Relaxed structures from a DFT study of In on Se's site in free-standing monolayer InSe

They can include metastable forms and reference structures, such as a clean host or a free molecule. Learned potentials proposed many of the starting structures, and made any amorphous part.

A slab (In73Se71, charge -2, net moment 1 μB), relaxed in r2SCAN+rVV10:
144
Lattice="24.0428 0 0 -12.0214 20.8217 0 0 0 21" pbc="T T F"
Se 3.987 2.328 7.233
Se 8.018 2.313 7.202
Se 12.029 2.31 7.195
Se 16.041 2.306 7.21
Se 20.065 2.3 7.249
Se 2.005 5.758 7.232
Se 6.013 5.785 7.191
Se 10.029 5.787 7.188
Se 14.043 5.783 7.2
Se 18.058 5.773 7.222
Se -3.999 9.234 7.231
Se 0.001 9.234 7.231
Se 4.008 9.257 7.199
Se 8.023 9.26 7.186
Se 12.037 9.26 7.192
Se 16.043 9.251 7.214
Se -6.014 12.722 7.226
Se -2.01 12.714 7.22
Se 1.996 12.715 7.212
Se 6.01 12.731 7.19
Se 10.027 12.737 7.197
Se 14.031 12.735 7.213
Se -8.027 16.21 7.23
Se -4.02 16.195 7.22
Se -0.012 16.189 7.213
Se 4 16.192 7.21
Se 8.012 16.205 7.206
Se 12.025 16.218 7.218
Se -6.029 19.675 7.231
Se -2.016 19.664 7.213
Se 1.997 19.661 7.21
Se 6.009 19.664 7.226
Se 10.018 19.69 7.242
Se 0.061 2.342 7.306
Se -1.981 5.749 7.265
Se -10.037 19.697 7.264
In 3.986 0.043 8.531
In 7.994 0.009 8.493
In 12.013 0 8.478
In 20.044 0.001 8.539
In 18.069 3.448 8.499
In 5.983 3.462 8.478
In 10.017 3.468 8.465
In 14.038 3.462 8.471
In -3.965 6.905 8.522
In 0.029 6.902 8.532
In 3.986 6.921 8.476
In 8.007 6.936 8.458
In 12.033 6.94 8.462
In 16.058 6.927 8.483
In -5.992 10.4 8.497
In -1.993 10.39 8.5
In 2.003 10.391 8.491
In 6.009 10.41 8.461
In 10.024 10.418 8.46
In 14.038 10.416 8.477
In -8.014 13.901 8.496
In -4.007 13.881 8.492
In -0.005 13.871 8.487
In 4.004 13.874 8.476
In 8.014 13.892 8.467
In 12.025 13.91 8.481
In 1.997 17.348 8.482
In -10.029 17.401 8.521
In -6.025 17.37 8.501
In -2.015 17.353 8.487
In 6.01 17.354 8.489
In 10.017 17.389 8.493
In 4.009 20.818 8.49
In -0.014 0.049 8.647
In -1.956 3.432 8.646
In 2.039 3.491 8.763
In 10.025 3.471 11.247
In 8.017 6.941 11.241
In 12.035 6.943 11.245
In 6.017 10.417 11.244
In 10.029 10.418 11.243
In 8.009 13.88 11.249
In 7.986 0.016 11.279
In 12.003 0.001 11.262
In 3.958 0.061 11.322
In 18.053 3.438 11.282
In 6.003 3.472 11.26
In 14.028 3.463 11.254
In -3.935 6.862 11.308
In 0.028 6.877 11.324
In 4.006 6.939 11.257
In 16.061 6.925 11.267
In -5.987 10.392 11.281
In -1.996 10.386 11.284
In 2.005 10.383 11.278
In 14.039 10.417 11.26
In -8.019 13.909 11.28
In -4.011 13.881 11.276
In -0.008 13.868 11.271
In 4 13.866 11.26
In 12.025 13.912 11.265
In 1.99 17.344 11.266
In 5.999 17.338 11.275
In -10.052 17.449 11.308
In -6.032 17.373 11.284
In -2.021 17.352 11.271
In 9.995 17.371 11.275
In 3.99 20.817 11.275
In 7.988 20.803 11.334
In -0.185 0.384 11.466
In -1.723 3.128 11.462
In 1.718 3.331 11.647
Se 8.05 2.33 12.538
Se 12.024 2.315 12.531
Se 15.998 2.307 12.546
Se 6.039 5.802 12.528
Se 10.034 5.793 12.515
Se 14.031 5.784 12.524
Se 16.031 9.248 12.539
Se 4.042 9.282 12.536
Se 8.031 9.262 12.514
Se 12.03 9.257 12.523
Se -6.017 12.721 12.543
Se -2.012 12.718 12.547
Se 1.997 12.716 12.538
Se 6.013 12.723 12.53
Se 10.021 12.726 12.521
Se 14.022 12.727 12.538
Se -4.019 16.193 12.547
Se -0.015 16.187 12.539
Se 3.984 16.174 12.538
Se 7.99 16.161 12.543
Se -2.017 19.666 12.539
Se 1.974 19.655 12.539
Se 4.107 2.334 12.604
Se 19.967 2.279 12.597
Se -1.96 5.677 12.556
Se 18.039 5.765 12.554
Se 2.073 5.883 12.613
Se -3.998 9.225 12.556
Se 0 9.251 12.556
Se -8.036 16.215 12.556
Se 12.006 16.204 12.551
Se 5.947 19.628 12.566
Se 9.938 19.597 12.604
Se -6.022 19.671 12.555
Se -10.096 19.755 12.551
In 0.004 2.277 13.814

A slab (In73Se71, charge +2, net moment 1 μB), relaxed in HSE06:
144
Lattice="24.2335 0 0 -12.1167 20.9868 0 0 0 21" pbc="T T F"
Se -9.989 19.723 7.719
Se 9.988 19.725 7.726
Se 4.129 2.292 7.801
Se 20.121 2.294 7.835
Se 2.02 5.924 7.837
Se -8.035 16.271 7.831
Se 8.034 16.273 7.832
Se 8.106 2.329 7.869
Se 12.121 2.329 7.881
Se 16.138 2.329 7.879
Se 6.06 5.831 7.894
Se 10.102 5.826 7.875
Se 14.136 5.826 7.879
Se 18.177 5.828 7.904
Se -2.017 5.908 7.866
Se -4.038 9.345 7.88
Se -0.001 9.335 7.917
Se 8.077 9.323 7.868
Se 12.118 9.317 7.867
Se 16.159 9.321 7.873
Se 4.041 9.354 7.87
Se -6.043 12.813 7.865
Se -2.015 12.828 7.881
Se 2.014 12.831 7.88
Se 6.044 12.817 7.862
Se 10.091 12.807 7.852
Se 14.143 12.806 7.853
Se -4.024 16.317 7.868
Se 0 16.324 7.877
Se 4.024 16.319 7.87
Se 12.116 16.3 7.859
Se -6.042 19.811 7.883
Se -2.012 19.818 7.874
Se 2.015 19.819 7.876
Se 6.045 19.814 7.892
Se 0.019 2.249 8.487
In 2.288 3.638 9.01
In 21.992 3.612 9.022
In 12.119 20.478 8.997
In 6.126 3.498 9.13
In 10.118 3.504 9.139
In 14.12 3.504 9.143
In 18.112 3.501 9.147
In 8.104 7.007 9.134
In 12.117 6.997 9.134
In 16.131 7.006 9.141
In 4.083 7.058 9.134
In 2.033 10.522 9.148
In 6.076 10.504 9.129
In 10.103 10.483 9.122
In 14.131 10.483 9.125
In 18.16 10.501 9.135
In 12.117 13.949 9.106
In -4.038 13.991 9.134
In 0 14.002 9.141
In 4.038 13.992 9.132
In 8.07 13.954 9.115
In 16.164 13.954 9.116
In -10.045 17.405 9.077
In 10.045 17.404 9.079
In -6.044 17.458 9.119
In -2.014 17.488 9.135
In 2.013 17.488 9.136
In 6.044 17.457 9.123
In -8.073 20.949 9.099
In 8.075 20.942 9.116
In -4.014 20.984 9.132
In 0 20.984 9.139
In 4.014 20.983 9.139
In 0.008 7.034 9.176
In 20.151 7.051 9.15
In -2.032 10.521 9.152
In 0.006 2.315 11.261
In 12.099 20.483 11.824
In 8.09 0 11.929
In 12.114 -0.001 11.941
In 6.12 3.505 11.94
In 10.112 3.506 11.941
In 14.117 3.506 11.945
In 2.427 3.842 11.873
In 21.796 3.827 11.898
In 8.108 7.012 11.935
In 12.116 7 11.937
In 16.124 7.012 11.943
In 4.108 7.102 11.944
In 2.034 10.537 11.947
In 6.086 10.521 11.93
In 10.105 10.488 11.925
In 14.128 10.489 11.927
In 18.148 10.52 11.936
In -4.044 14.005 11.936
In -0.001 14.012 11.941
In 4.042 14.003 11.935
In 8.075 13.962 11.916
In 12.117 13.951 11.905
In 16.156 13.966 11.918
In 10.05 17.399 11.89
In 14.177 17.409 11.888
In -6.058 17.474 11.919
In -2.019 17.494 11.935
In 2.014 17.493 11.937
In 6.053 17.47 11.923
In -8.103 20.982 11.905
In 4.021 20.984 11.936
In 8.095 20.972 11.921
In 18.105 3.508 11.957
In 0.005 7.048 11.975
In 20.124 7.098 11.959
In -2.033 10.537 11.95
Se 12.116 16.311 13.125
Se -6.086 19.834 13.147
Se 4.047 2.33 13.213
Se 8.091 2.327 13.204
Se 12.114 2.329 13.203
Se 16.135 2.325 13.214
Se 20.175 2.323 13.232
Se 6.067 5.838 13.182
Se 10.101 5.831 13.2
Se 14.129 5.831 13.204
Se 18.163 5.84 13.199
Se 8.084 9.334 13.191
Se 12.116 9.327 13.19
Se 16.149 9.335 13.197
Se -4.058 9.385 13.223
Se 0.001 9.366 13.201
Se 4.06 9.386 13.216
Se -6.061 12.836 13.195
Se 6.059 12.834 13.193
Se 10.098 12.819 13.178
Se 14.135 12.82 13.18
Se -2.023 12.853 13.204
Se 2.02 12.852 13.203
Se -8.064 16.295 13.184
Se -4.044 16.337 13.19
Se -0.003 16.337 13.198
Se 4.039 16.334 13.191
Se 8.058 16.287 13.187
Se -10.068 19.747 13.2
Se 10.054 19.73 13.214
Se -2.026 19.824 13.196
Se 2.018 19.823 13.2
Se 6.076 19.828 13.158
Se -2.052 5.95 13.281
Se 2.061 5.956 13.276

A slab (In73Se71, charge +1), relaxed in HSE06:
144
Lattice="24.2335 0 0 -12.1167 20.9868 0 0 0 21" pbc="T T F"
Se 0.005 2.332 6.779
Se 4.048 2.343 7
Se 20.153 2.326 7.026
Se 2.011 5.846 7.031
Se -2.031 5.873 7.027
Se -10.101 19.814 6.998
Se -6.006 19.794 7.005
Se 10.085 19.827 7.027
Se 8.087 2.336 7.092
Se 12.114 2.34 7.117
Se 16.144 2.339 7.101
Se 6.06 5.843 7.093
Se 10.091 5.838 7.128
Se 14.122 5.839 7.122
Se 18.153 5.846 7.083
Se -4.047 9.338 7.101
Se 4.039 9.326 7.118
Se 8.074 9.334 7.135
Se 12.107 9.336 7.137
Se 16.144 9.339 7.122
Se -0.001 9.353 7.067
Se -6.063 12.828 7.115
Se -2.017 12.829 7.103
Se 2.026 12.83 7.108
Se 6.063 12.826 7.135
Se 10.092 12.83 7.134
Se 14.129 12.831 7.126
Se -8.071 16.317 7.088
Se -4.023 16.313 7.093
Se 0.01 16.321 7.105
Se 4.041 16.32 7.108
Se 8.083 16.329 7.117
Se 12.108 16.319 7.089
Se -2 19.818 7.094
Se 2.02 19.822 7.104
Se 6.039 19.815 7.066
In -1.961 3.467 8.08
In -0.003 0.074 8.184
In 1.955 3.468 8.177
In -8.044 20.969 8.178
In 16.157 0.002 8.347
In 6.045 3.496 8.291
In 18.167 3.515 8.326
In 0 7.018 8.292
In 4.019 6.981 8.335
In 20.179 6.999 8.326
In -2.017 10.497 8.347
In -10.099 17.505 8.284
In -6.042 17.49 8.317
In 10.104 17.52 8.331
In -4.03 20.977 8.319
In 8.064 20.98 8.29
In 12.125 0.003 8.36
In 10.098 3.504 8.369
In 14.133 3.506 8.37
In 8.071 7.002 8.377
In 12.109 7.004 8.386
In 16.143 7.007 8.366
In 2.012 10.499 8.353
In 6.051 10.494 8.387
In 10.09 10.501 8.392
In 14.128 10.501 8.385
In 18.17 10.497 8.369
In -8.079 13.993 8.366
In -4.034 13.988 8.359
In 0.005 13.991 8.361
In 4.038 13.995 8.373
In 8.077 14.003 8.386
In 12.111 13.998 8.374
In -2.008 17.486 8.35
In 2.025 17.49 8.361
In 6.053 17.498 8.353
In -1.982 3.477 10.914
In 0.001 0.484 10.982
In 1.621 3.269 10.98
In -8.021 20.958 10.963
In 16.174 0.006 11.147
In 20.207 0.021 11.086
In 6.068 3.532 11.095
In 18.195 3.521 11.127
In 3.971 6.901 11.134
In -0.01 6.982 11.087
In 20.188 6.97 11.127
In -2.013 10.481 11.147
In -6.05 17.491 11.119
In 14.116 17.463 11.089
In 10.149 17.602 11.131
In -4.034 20.984 11.121
In 12.126 0.003 11.159
In 10.092 3.502 11.171
In 14.145 3.505 11.171
In 8.061 7 11.179
In 12.107 7.002 11.186
In 16.147 7.004 11.168
In 2.009 10.477 11.153
In 6.035 10.475 11.187
In 10.086 10.504 11.193
In 14.129 10.504 11.185
In 18.176 10.487 11.17
In -8.081 13.998 11.168
In -4.034 13.987 11.158
In 0.006 13.985 11.162
In 4.04 13.995 11.172
In 8.085 14.027 11.187
In 12.107 14.008 11.177
In -2.011 17.488 11.15
In 2.031 17.493 11.162
In 6.071 17.512 11.152
Se 3.876 2.324 12.19
Se -10.172 19.968 12.18
Se 20.311 2.368 12.307
Se 1.91 5.61 12.279
Se -1.988 5.714 12.307
Se 10.24 20.032 12.275
Se 8.03 2.325 12.388
Se 12.116 2.334 12.419
Se 16.197 2.341 12.399
Se 6.016 5.804 12.41
Se 10.078 5.827 12.432
Se 14.136 5.833 12.43
Se 18.183 5.828 12.407
Se 3.999 9.247 12.393
Se -4.023 9.291 12.398
Se -0.005 9.277 12.395
Se 8.062 9.323 12.442
Se 12.109 9.336 12.441
Se 16.155 9.331 12.429
Se -6.058 12.83 12.417
Se -2.017 12.81 12.409
Se 2.021 12.807 12.415
Se 6.061 12.828 12.425
Se 10.097 12.847 12.441
Se 14.132 12.849 12.43
Se -4.048 16.333 12.397
Se 0.005 16.324 12.411
Se 4.059 16.337 12.416
Se -8.093 16.372 12.387
Se 8.132 16.405 12.392
Se 12.121 16.378 12.407
Se -6.091 19.842 12.36
Se -2.03 19.828 12.398
Se 2.037 19.832 12.41
Se 6.105 19.856 12.394
In 1.935 1.184 14.221

A slab (In73Se71, charge +1, net moment 2 μB), relaxed in HSE06:
144
Lattice="24.2335 0 0 -12.1167 20.9868 0 0 0 21" pbc="T T F"
Se 4.105 2.296 7.763
Se 8.105 2.324 7.794
Se 12.119 2.326 7.794
Se 16.134 2.325 7.796
Se 20.133 2.295 7.768
Se 6.051 5.825 7.836
Se 10.1 5.829 7.789
Se 14.138 5.83 7.791
Se 18.187 5.826 7.838
Se -2.018 5.906 7.767
Se 2.021 5.906 7.764
Se 8.079 9.33 7.789
Se 12.119 9.329 7.786
Se 16.159 9.33 7.791
Se -4.042 9.353 7.796
Se 4.046 9.354 7.795
Se -6.051 12.829 7.795
Se -2.015 12.828 7.806
Se 2.019 12.828 7.806
Se 6.055 12.83 7.795
Se 10.099 12.827 7.791
Se 14.14 12.826 7.791
Se -8.057 16.307 7.795
Se -4.034 16.325 7.805
Se 0.002 16.324 7.803
Se 4.038 16.326 7.807
Se 8.061 16.307 7.797
Se 12.12 16.335 7.838
Se -10.03 19.784 7.765
Se -2.017 19.818 7.805
Se 2.022 19.819 7.806
Se 10.035 19.785 7.767
Se 0.002 9.318 7.857
Se -6.066 19.827 7.856
Se 6.07 19.827 7.859
Se 0.002 2.333 8.732
In 12.119 7 9.043
In 10.103 10.492 9.043
In 14.135 10.493 9.044
In 4.036 0.003 9.104
In 8.1 0.003 9.072
In 12.118 -0.001 9.059
In 16.138 0.004 9.074
In 20.202 0.003 9.109
In 6.111 3.482 9.065
In 10.116 3.504 9.052
In 14.123 3.504 9.053
In 18.127 3.483 9.069
In 2.345 3.686 9.095
In 21.896 3.685 9.096
In -4.048 7.049 9.07
In 0.002 6.992 9.106
In 4.052 7.049 9.065
In 8.096 7.006 9.051
In 16.142 7.006 9.053
In -2.029 10.511 9.074
In 2.033 10.511 9.073
In 6.073 10.506 9.052
In 18.165 10.506 9.053
In -4.035 13.993 9.059
In 0.002 13.997 9.062
In 4.039 13.993 9.06
In 8.077 13.976 9.053
In 12.119 13.974 9.053
In 16.162 13.976 9.053
In -10.055 17.454 9.069
In -6.048 17.472 9.072
In -2.014 17.487 9.062
In 2.018 17.488 9.063
In 6.053 17.471 9.074
In 10.061 17.454 9.068
In 12.119 20.617 9.095
In 0 2.332 11.575
In 8.106 7.011 11.849
In 12.119 7.003 11.844
In 10.105 10.491 11.845
In 14.133 10.491 11.845
In 4.028 0.008 11.913
In 8.103 0.003 11.87
In 12.119 -0.001 11.86
In 16.135 0.003 11.872
In 20.208 0.007 11.918
In 6.144 3.491 11.873
In 10.124 3.506 11.851
In 14.114 3.506 11.852
In 18.092 3.492 11.876
In 2.439 3.74 11.918
In 21.795 3.744 11.918
In 0.002 6.982 11.915
In 16.132 7.011 11.851
In -4.074 7.074 11.878
In 4.076 7.073 11.873
In -2.031 10.513 11.872
In 2.035 10.514 11.871
In 6.08 10.512 11.852
In 18.158 10.512 11.853
In -4.035 13.993 11.861
In 0.002 13.999 11.862
In 4.039 13.993 11.861
In 8.074 13.967 11.853
In 12.119 13.963 11.851
In 16.163 13.967 11.852
In -10.046 17.419 11.876
In 10.051 17.419 11.876
In -6.047 17.469 11.87
In -2.012 17.487 11.861
In 2.017 17.487 11.862
In 6.051 17.469 11.872
In 12.12 20.501 11.917
Se 8.136 2.329 13.138
Se 12.119 2.33 13.117
Se 16.101 2.328 13.14
Se 6.076 5.84 13.093
Se 10.108 5.835 13.108
Se 14.129 5.834 13.109
Se 18.16 5.84 13.098
Se 0.002 9.34 13.107
Se 8.088 9.334 13.108
Se 12.119 9.328 13.103
Se 16.149 9.335 13.11
Se -4.062 9.38 13.141
Se 4.066 9.379 13.138
Se -6.054 12.828 13.118
Se -2.015 12.838 13.123
Se 2.02 12.838 13.123
Se 6.058 12.828 13.118
Se 10.098 12.816 13.109
Se 14.14 12.816 13.11
Se -8.043 16.277 13.14
Se -4.026 16.321 13.122
Se 0.002 16.324 13.12
Se 4.03 16.32 13.124
Se 8.048 16.277 13.14
Se 12.119 16.305 13.097
Se -6.047 19.816 13.106
Se -2.009 19.814 13.122
Se 2.013 19.815 13.123
Se 6.05 19.816 13.11
Se 4.173 2.318 13.234
Se 20.064 2.319 13.236
Se -2.071 5.954 13.237
Se 2.075 5.952 13.234
Se -10.015 19.714 13.235
Se 10.022 19.714 13.236

A slab (In73Se71, net moment 1 μB), relaxed in HSE06:
144
Lattice="24.2335 0 0 -12.1167 20.9868 0 0 0 21" pbc="T T F"
Se 0.019 2.321 7.064
Se 4.051 2.345 7.21
Se 2.02 5.891 7.208
Se -10.103 19.805 7.211
Se 10.044 19.791 7.208
Se 8.079 2.346 7.312
Se 12.124 2.342 7.334
Se 16.173 2.336 7.333
Se 20.215 2.319 7.292
Se -1.998 5.818 7.292
Se 6.071 5.843 7.283
Se 10.113 5.832 7.325
Se 14.156 5.825 7.341
Se 18.196 5.818 7.327
Se -4.034 9.309 7.334
Se 8.086 9.33 7.308
Se 12.131 9.32 7.33
Se 16.169 9.313 7.342
Se -0.008 9.354 7.282
Se 4.039 9.353 7.284
Se -6.064 12.814 7.335
Se -2.035 12.835 7.311
Se 2.006 12.841 7.302
Se 6.05 12.83 7.294
Se 10.1 12.817 7.309
Se 14.143 12.811 7.325
Se -8.09 16.316 7.313
Se -4.053 16.326 7.31
Se -0.019 16.333 7.311
Se 4.018 16.327 7.302
Se 8.056 16.31 7.285
Se 12.111 16.306 7.284
Se -6.051 19.816 7.256
Se -2.029 19.831 7.31
Se 2.002 19.829 7.311
Se 6.031 19.814 7.282
In 4.024 0.009 8.447
In 24.198 0.028 8.393
In 1.979 3.515 8.393
In 8.059 0.005 8.546
In -1.925 3.443 8.492
In 6.029 3.505 8.517
In 0.013 7.014 8.527
In 4.031 7.007 8.509
In 2.011 10.503 8.544
In 6.059 10.501 8.549
In 8.071 13.987 8.549
In -6.072 17.504 8.547
In 6.045 17.491 8.544
In 10.083 17.491 8.51
In 14.115 17.513 8.519
In 8.067 20.967 8.527
In 12.106 0.004 8.573
In 10.098 3.502 8.58
In 14.155 3.492 8.592
In 18.219 3.482 8.576
In -4.003 6.965 8.576
In 8.084 6.999 8.559
In 12.133 6.99 8.587
In 16.185 6.979 8.593
In -6.044 10.48 8.593
In -2.017 10.501 8.563
In 10.105 10.489 8.569
In 14.15 10.483 8.587
In -4.047 13.998 8.573
In -0.014 14 8.561
In 4.031 13.995 8.553
In 12.117 13.985 8.56
In 16.152 13.989 8.581
In -2.037 17.499 8.563
In 2.005 17.496 8.561
In 4.033 20.981 8.562
In 3.97 0.041 11.236
In 23.975 0.258 11.205
In 1.673 3.59 11.206
In 8.025 0.018 11.346
In -1.535 3.213 11.29
In 5.987 3.535 11.322
In 0.009 7.015 11.33
In 4.039 7.019 11.307
In 2.011 10.501 11.345
In 6.059 10.503 11.347
In 8.069 13.986 11.347
In -6.1 17.526 11.346
In 6.046 17.491 11.345
In 10.077 17.478 11.308
In 14.067 17.535 11.323
In 8.063 20.969 11.331
In 12.093 0.006 11.371
In 10.078 3.501 11.38
In 14.173 3.488 11.392
In 18.303 3.47 11.375
In -3.95 6.896 11.376
In 8.083 6.999 11.359
In 12.136 6.986 11.386
In 16.203 6.968 11.394
In -6.031 10.466 11.393
In -2.02 10.499 11.361
In 10.105 10.489 11.368
In 14.155 10.482 11.387
In -4.056 14.008 11.372
In -0.018 14.002 11.361
In 4.029 13.996 11.352
In 12.117 13.986 11.36
In 16.143 14.007 11.381
In -2.05 17.506 11.362
In 2.001 17.499 11.361
In 4.032 20.984 11.361
Se 3.807 2.393 12.443
Se -10.269 19.997 12.442
Se 20.411 2.319 12.524
Se -1.898 5.643 12.522
Se 12.113 2.338 12.625
Se 16.227 2.327 12.611
Se 8.002 2.353 12.593
Se 6.038 5.844 12.593
Se 10.095 5.834 12.629
Se 14.162 5.822 12.641
Se 18.234 5.795 12.639
Se 2.036 5.86 12.561
Se -3.998 9.266 12.611
Se -0.002 9.334 12.608
Se 4.038 9.338 12.589
Se 8.073 9.331 12.61
Se 12.123 9.324 12.632
Se 16.175 9.309 12.641
Se -6.065 12.826 12.625
Se -2.036 12.835 12.619
Se 2.007 12.832 12.604
Se 6.05 12.83 12.607
Se 10.092 12.829 12.611
Se 14.131 12.826 12.629
Se -0.027 16.338 12.612
Se 4.026 16.329 12.604
Se 8.067 16.319 12.59
Se 12.094 16.336 12.593
Se -8.135 16.38 12.593
Se -4.085 16.355 12.61
Se -2.07 19.844 12.61
Se 2.002 19.829 12.618
Se 6.05 19.818 12.608
Se 10.078 19.792 12.561
Se -6.159 19.879 12.57
In 0.969 1.776 13.936

A slab (In73Se71, net moment 1 μB), relaxed in HSE06:
144
Lattice="24.2335 0 0 -12.1167 20.9868 0 0 0 21" pbc="T T F"
Se 4.09 2.311 7.721
Se 2.016 5.901 7.741
Se 8.082 9.327 7.75
Se 10.098 12.818 7.749
Se -10.05 19.775 7.711
Se 10.027 19.776 7.727
Se 8.114 2.325 7.758
Se 12.135 2.325 7.778
Se 16.166 2.325 7.807
Se 20.191 2.295 7.837
Se -1.991 5.85 7.84
Se 6.052 5.828 7.804
Se 10.11 5.827 7.759
Se 14.156 5.822 7.781
Se -4.028 9.321 7.807
Se 12.129 9.319 7.757
Se 16.171 9.312 7.781
Se 4.042 9.366 7.76
Se -6.043 12.81 7.777
Se -2.018 12.82 7.797
Se 2.009 12.829 7.789
Se 6.046 12.829 7.754
Se 14.145 12.812 7.757
Se -8.051 16.289 7.755
Se -4.036 16.322 7.783
Se -0.003 16.324 7.788
Se 4.029 16.328 7.788
Se 8.041 16.295 7.757
Se 12.114 16.324 7.801
Se -6.08 19.832 7.832
Se -2.019 19.818 7.783
Se 2.024 19.821 7.796
Se 18.209 5.809 7.857
Se -0.002 9.302 7.872
Se 6.077 19.833 7.868
In 8.085 0.006 9.04
Se 0.076 2.272 8.971
In 6.094 3.466 9.02
In 10.117 3.5 9.022
In 14.14 3.496 9.043
In 4.036 7.049 9.024
In 8.094 7 9.013
In 12.126 6.992 9.018
In -6.056 10.49 9.043
In 6.073 10.505 9.011
In 10.105 10.487 9.004
In 14.142 10.485 9.018
In -4.039 13.993 9.041
In -0.004 13.997 9.048
In 4.037 13.991 9.033
In 8.073 13.969 9.01
In 12.12 13.971 9.012
In 16.164 13.97 9.022
In -10.05 17.466 9.015
In -6.061 17.478 9.04
In -2.022 17.49 9.041
In 2.013 17.489 9.047
In 10.046 17.459 9.018
In -0.002 20.984 9.041
In 3.99 0.022 9.057
In 16.144 0 9.074
In 18.168 3.469 9.097
In -4.02 7.016 9.098
In 0.039 6.969 9.135
In 16.16 6.992 9.053
In -2.026 10.503 9.076
In 2.034 10.508 9.059
In 6.052 17.468 9.056
In 8.123 20.961 9.127
In 22.01 3.613 9.201
In 2.429 3.736 9.213
In 12.113 20.472 9.214
In 8.076 0.013 11.837
In 12.102 -0.002 11.842
In 0.022 2.316 11.841
In 6.1 3.485 11.826
In 10.109 3.503 11.82
In 14.111 3.5 11.841
In 8.101 7.008 11.808
In 12.119 6.997 11.818
In 16.141 7.004 11.849
In 4.076 7.093 11.83
In 6.083 10.519 11.808
In 10.106 10.488 11.804
In 14.135 10.49 11.817
In 18.159 10.515 11.841
In -4.046 14.006 11.842
In -0.006 14.005 11.846
In 4.036 13.994 11.834
In 8.067 13.957 11.807
In 12.117 13.963 11.807
In 16.157 13.976 11.82
In 10.032 17.408 11.824
In -10.064 17.454 11.822
In -6.072 17.483 11.837
In -2.029 17.495 11.839
In 2.005 17.488 11.846
In 3.97 0.037 11.877
In 18.104 3.48 11.901
In -4.063 7.073 11.902
In -2.035 10.525 11.871
In 2.039 10.521 11.856
In 6.047 17.46 11.854
In 4.006 20.984 11.869
In 8.1 20.975 11.945
In 21.83 3.738 12.022
In 2.317 3.792 12.027
In 0.02 6.989 11.951
In 12.019 20.583 12.024
Se 6.076 5.845 13.042
Se 12.112 16.299 13.038
Se 8.121 2.339 13.097
Se 12.105 2.331 13.094
Se 16.086 2.323 13.141
Se 10.105 5.835 13.074
Se 14.123 5.833 13.094
Se 18.157 5.84 13.113
Se 8.09 9.335 13.065
Se 12.117 9.326 13.07
Se 16.146 9.337 13.094
Se -4.069 9.398 13.143
Se 0.002 9.375 13.107
Se 4.085 9.406 13.108
Se -6.064 12.836 13.095
Se 6.057 12.826 13.083
Se 10.096 12.81 13.064
Se 14.135 12.814 13.074
Se -2.027 12.857 13.112
Se 2.016 12.85 13.103
Se 8.033 16.243 13.105
Se -8.061 16.279 13.097
Se -4.046 16.334 13.096
Se -0.014 16.332 13.101
Se 4.017 16.316 13.101
Se -6.079 19.832 13.055
Se -2.032 19.822 13.096
Se 1.99 19.812 13.111
Se 6.023 19.799 13.103
Se 4.174 2.331 13.213
Se -10.025 19.695 13.213
Se 20.04 2.298 13.28
Se -2.071 6 13.289
Se 2.124 6.071 13.286
Se 9.944 19.609 13.279
